Relaxed surfaces of La2Cu7Al3 (P2/m)

Miller indices refer to the conventional cell with roughly a = 5.3 Å, b = 4.2 Å, c = 9.0 Å, beta = 90.6°. A slab's termination, or an adsorbate's site, needn't be the most stable one. Unless it was free, the lattice is the bulk crystal's, which may come from another functional.

A (001) slab with Al2Cu4La2 beyond the crystal's formula (5 Al, 11 Cu and 4 La atoms), relaxed in r2SCAN:
20
Lattice="4.182 0 0 0 5.2506 0 0 0 29.1333" pbc="T T F"
La 0 3.941 7.811
Al 2.091 1.3 7.98
Cu 0 1.319 9.344
Cu 2.091 2.675 10.043
Cu 2.091 5.195 10.05
Cu 0 3.926 10.777
La 0 1.3 12.258
Al 2.091 3.963 12.275
Cu 0 3.919 13.824
Al 2.091 2.565 14.567
Cu 2.091 5.19 14.567
Cu 0 1.21 15.31
Al 2.091 1.167 16.859
La 0 3.83 16.875
Cu 0 1.203 18.356
Cu 2.091 2.455 19.091
Cu 2.091 5.185 19.083
Cu 0 3.81 19.789
Al 2.091 3.829 21.154
La 0 1.189 21.323

A (001) slab with Al2Cu10La4 beyond the crystal's formula (8 Al, 24 Cu and 8 La atoms), relaxed in r2SCAN:
40
Lattice="4.182 0 0 0 10.5011 0 0 0 29.1333" pbc="T T F"
La 0 3.991 7.824
La 0 9.138 7.832
Al 2.091 1.304 7.93
Cu 2.091 6.56 8.055
Cu 0 1.316 9.296
Cu 0 6.559 9.397
Cu 2.091 2.685 10.008
Cu 2.091 10.436 10.017
Cu 2.091 5.226 10.074
Cu 2.091 7.885 10.076
Cu 0 3.948 10.758
Cu 0 9.16 10.771
La 0 1.307 12.238
Al 2.091 3.945 12.264
La 0 6.543 12.308
Al 2.091 9.228 12.264
Cu 0 3.912 13.828
Cu 0 9.184 13.795
Al 2.091 2.565 14.567
Cu 2.091 5.189 14.56
Al 2.091 7.815 14.567
Cu 2.091 10.442 14.573
Cu 0 1.218 15.305
Cu 0 6.447 15.339
La 0 9.087 16.826
Al 2.091 1.185 16.87
La 0 3.822 16.896
Al 2.091 6.402 16.869
Cu 0 1.182 18.375
Cu 0 6.47 18.362
Cu 2.091 2.445 19.126
Cu 2.091 5.195 19.117
Cu 2.091 7.746 19.057
Cu 2.091 10.404 19.059
Cu 0 9.072 19.736
Cu 0 3.813 19.837
Cu 2.091 9.071 21.078
Al 2.091 3.825 21.203
La 0 1.139 21.31
La 0 6.493 21.301

A (001) slab with AlCu5La2 beyond the crystal's formula (4 Al, 12 Cu and 4 La atoms), relaxed in r2SCAN:
20
Lattice="4.182 0 0 0 5.2506 0 0 0 29.2883" pbc="T T F"
La 0 1.37 7.876
Cu 2.091 4.018 8.075
Cu 0 4.027 9.435
Al 2.091 2.629 10.095
Cu 2.091 0.071 10.157
Cu 0 1.314 10.874
La 0 3.939 12.396
Al 2.091 1.291 12.455
Cu 0 1.309 13.905
Cu 2.091 0 14.644
Cu 2.091 2.625 14.644
Cu 0 3.942 15.384
Al 2.091 3.959 16.834
La 0 1.312 16.893
Cu 0 3.936 18.415
Cu 2.091 5.18 19.131
Al 2.091 2.622 19.193
Cu 0 1.223 19.854
Cu 2.091 1.233 21.213
La 0 3.88 21.412

A (001) slab with AlCuLa2 beyond the crystal's formula (10 Al, 22 Cu and 8 La atoms), relaxed in r2SCAN:
40
Lattice="4.182 0 0 0 10.5011 0 0 0 29.2883" pbc="T T F"
La 0 1.379 7.87
Al 2.091 4.073 7.878
La 0 6.676 7.851
Cu 2.091 9.278 8.107
Cu 0 4.039 9.378
Cu 0 9.287 9.472
Al 2.091 2.637 10.094
Cu 2.091 5.313 10.114
Al 2.091 7.884 10.116
Cu 2.091 0.069 10.188
Cu 0 1.317 10.88
Cu 0 6.568 10.87
La 0 3.949 12.377
Al 2.091 6.534 12.442
La 0 9.188 12.419
Al 2.091 1.297 12.46
Cu 0 1.326 13.909
Cu 0 6.559 13.894
Cu 2.091 2.625 14.644
Cu 2.091 5.255 14.641
Cu 2.091 7.876 14.644
Cu 2.091 10.497 14.647
Cu 0 3.924 15.379
Cu 0 9.193 15.394
Al 2.091 3.953 16.829
Al 2.091 9.218 16.846
La 0 1.301 16.912
La 0 6.564 16.869
Cu 0 3.933 18.409
Cu 0 9.184 18.418
Cu 2.091 5.182 19.1
Al 2.091 2.614 19.194
Al 2.091 7.867 19.172
Cu 2.091 10.438 19.175
Cu 0 6.464 19.816
Cu 0 1.212 19.91
Cu 2.091 6.474 21.182
Al 2.091 1.178 21.41
La 0 3.872 21.418
La 0 9.075 21.438

A (001) slab with Al3Cu3La2 beyond the crystal's formula (6 Al, 10 Cu and 4 La atoms), relaxed in r2SCAN:
20
Lattice="4.182 0 0 0 5.2506 0 0 0 29.2883" pbc="T T F"
La 0 1.431 7.862
Al 2.091 4.101 7.938
Cu 0 4.048 9.405
Al 2.091 2.632 10.114
Cu 2.091 0.055 10.17
Cu 0 1.318 10.894
Al 2.091 1.288 12.45
La 0 3.938 12.392
Cu 0 1.308 13.905
Cu 2.091 0 14.644
Cu 2.091 2.625 14.644
Cu 0 3.943 15.383
Al 2.091 3.963 16.838
La 0 1.312 16.896
Cu 0 3.933 18.394
Cu 2.091 5.195 19.118
Al 2.091 2.619 19.174
Cu 0 1.202 19.884
Al 2.091 1.15 21.351
La 0 3.82 21.426

A (001) slab with Al4Cu6La4 beyond the crystal's formula (10 Al, 20 Cu and 8 La atoms), relaxed in r2SCAN:
38
Lattice="5.2506 0 0 0 8.3639 0 0 0 29.2883" pbc="T T F"
Al 4.028 2.091 7.936
La 1.362 0.123 7.972
La 1.362 4.059 7.972
Cu 4.011 4.183 9.458
Cu 4.011 8.362 9.458
Al 2.706 6.273 10.002
Cu 0.056 6.273 10.076
Cu 0.06 2.091 10.176
Al 2.64 2.091 10.167
Cu 1.329 4.21 10.898
Cu 1.329 8.335 10.898
La 3.949 0.007 12.414
La 3.949 4.175 12.414
Al 1.315 6.273 12.415
Al 1.274 2.091 12.453
Cu 1.319 4.191 13.894
Cu 1.319 8.355 13.894
Cu 2.639 6.273 14.636
Cu 5.245 6.273 14.619
Cu 0.006 2.091 14.669
Cu 2.612 2.091 14.653
Cu 3.932 0.009 15.394
Cu 3.932 4.173 15.394
Al 3.977 6.273 16.835
Al 3.935 2.091 16.873
La 1.301 4.189 16.874
La 1.301 8.357 16.874
Cu 3.922 0.029 18.39
Cu 3.922 4.153 18.39
Al 2.611 6.273 19.122
Cu 5.19 6.273 19.113
Cu 5.195 2.091 19.213
Al 2.544 2.091 19.286
Cu 1.239 0.001 19.83
Cu 1.239 4.181 19.83
La 3.889 4.305 21.316
La 3.889 8.241 21.316
Al 1.222 6.273 21.352

A (001) slab with Al6Cu4La4 beyond the crystal's formula (12 Al, 18 Cu and 8 La atoms), relaxed in r2SCAN:
38
Lattice="5.2506 0 0 0 8.3639 0 0 0 29.2883" pbc="T T F"
La 1.358 0.152 7.91
Al 4.024 2.091 7.91
La 1.358 4.03 7.91
Cu 3.976 0.004 9.423
Cu 3.976 4.178 9.423
Al 0.025 6.273 9.973
Al 2.656 6.273 9.971
Al 2.624 2.091 10.143
Cu 0.053 2.091 10.156
Cu 1.331 4.214 10.886
Cu 1.331 8.332 10.886
Al 1.278 2.091 12.448
La 3.95 4.188 12.4
La 3.95 8.358 12.4
Al 1.321 6.273 12.463
Cu 1.324 4.188 13.905
Cu 1.324 8.358 13.905
Cu 0.008 2.091 14.649
Cu 2.606 2.091 14.647
Cu 2.644 6.273 14.641
Cu 5.242 6.273 14.639
Cu 3.926 0.006 15.383
Cu 3.926 4.176 15.383
Al 3.929 2.091 16.825
Al 3.972 6.273 16.84
La 1.3 0.006 16.888
La 1.3 4.176 16.888
Cu 3.92 0.032 18.402
Cu 3.92 4.15 18.402
Al 2.626 6.273 19.145
Cu 5.197 6.273 19.133
Al 2.595 2.091 19.317
Al 5.225 2.091 19.315
Cu 1.275 4.186 19.866
Cu 1.275 8.36 19.866
La 3.893 4.334 21.378
Al 1.226 6.273 21.379
La 3.893 8.212 21.378

A (001) slab with Al2Cu8La4 beyond the crystal's formula (8 Al, 22 Cu and 8 La atoms), relaxed in r2SCAN:
38
Lattice="4.182 0 0 0 10.5011 0 0 0 29.1333" pbc="T T F"
Al 2.091 1.283 7.937
La 0 3.869 7.948
La 0 9.196 7.954
Cu 0 1.284 9.342
Cu 0 6.539 9.452
Cu 2.091 2.682 10.014
Cu 2.091 5.276 9.982
Cu 2.091 7.803 9.984
Cu 2.091 10.398 10.024
Cu 0 3.953 10.787
Cu 0 9.125 10.8
Al 2.091 3.948 12.232
Al 2.091 9.202 12.239
La 0 1.293 12.256
La 0 6.534 12.335
Cu 0 3.906 13.821
Cu 0 9.173 13.781
Al 2.091 2.565 14.567
Cu 2.091 5.192 14.55
Al 2.091 7.815 14.567
Cu 2.091 10.438 14.583
Cu 0 1.224 15.312
Cu 0 6.458 15.353
La 0 9.097 16.799
Al 2.091 1.182 16.901
La 0 3.836 16.877
Al 2.091 6.429 16.894
Cu 0 1.176 18.346
Cu 0 6.506 18.333
Cu 2.091 2.447 19.119
Cu 2.091 5.232 19.109
Cu 2.091 7.828 19.149
Cu 2.091 10.355 19.151
Cu 0 9.091 19.681
Cu 0 3.846 19.791
La 0 1.26 21.185
Al 2.091 3.847 21.197
La 0 6.434 21.179

A (001) slab with Cu6La2 beyond the crystal's formula (3 Al, 13 Cu and 4 La atoms), relaxed in r2SCAN:
20
Lattice="4.182 0 0 0 5.2506 0 0 0 29.1333" pbc="T T F"
La 0 3.943 7.854
Cu 2.091 1.32 8.029
Cu 0 1.318 9.353
Cu 2.091 2.659 10.042
Cu 2.091 5.218 10.042
Cu 0 3.935 10.761
La 0 1.305 12.293
Al 2.091 3.968 12.264
Cu 0 3.927 13.805
Al 2.091 2.565 14.567
Cu 2.091 5.19 14.567
Cu 0 1.202 15.329
La 0 3.825 16.84
Al 2.091 1.162 16.869
Cu 0 1.195 18.373
Cu 2.091 2.47 19.091
Cu 2.091 5.162 19.091
Cu 0 3.812 19.78
Cu 2.091 3.81 21.105
La 0 1.186 21.279

A (001) slab with Al4Cu6La6 beyond the crystal's formula (10 Al, 20 Cu and 10 La atoms), relaxed in r2SCAN:
40
Lattice="5.2506 0 0 0 8.3639 0 0 0 29.2883" pbc="T T F"
La 4.138 6.273 7.234
La 1.41 0.186 7.918
Al 4.049 2.091 7.889
La 1.41 3.996 7.918
Cu 4.033 4.186 9.406
Cu 4.033 8.36 9.406
Al 2.638 6.273 10.019
Cu 0.059 6.273 10.093
Cu 0.035 2.091 10.194
Al 2.67 2.091 10.182
Cu 1.311 0.009 10.908
Cu 1.311 4.173 10.908
La 3.938 4.214 12.4
Al 1.303 6.273 12.409
La 3.938 8.332 12.4
Al 1.276 2.091 12.483
Cu 1.313 0 13.901
Cu 1.313 4.182 13.901
Cu 0.015 6.273 14.626
Cu 2.617 6.273 14.632
Cu 2.633 2.091 14.656
Cu 5.235 2.091 14.662
Cu 3.938 0 15.387
Cu 3.938 4.182 15.387
Al 3.975 6.273 16.805
La 1.313 0.032 16.888
Al 3.947 2.091 16.879
La 1.313 4.15 16.888
Cu 3.94 4.191 18.381
Cu 3.94 8.355 18.381
Al 2.581 6.273 19.106
Cu 5.216 6.273 19.094
Cu 5.192 2.091 19.195
Al 2.613 2.091 19.269
Cu 1.218 0.004 19.882
Cu 1.218 4.178 19.882
La 3.84 4.368 21.37
Al 1.202 6.273 21.399
La 3.84 8.178 21.37
La 1.113 2.091 22.054
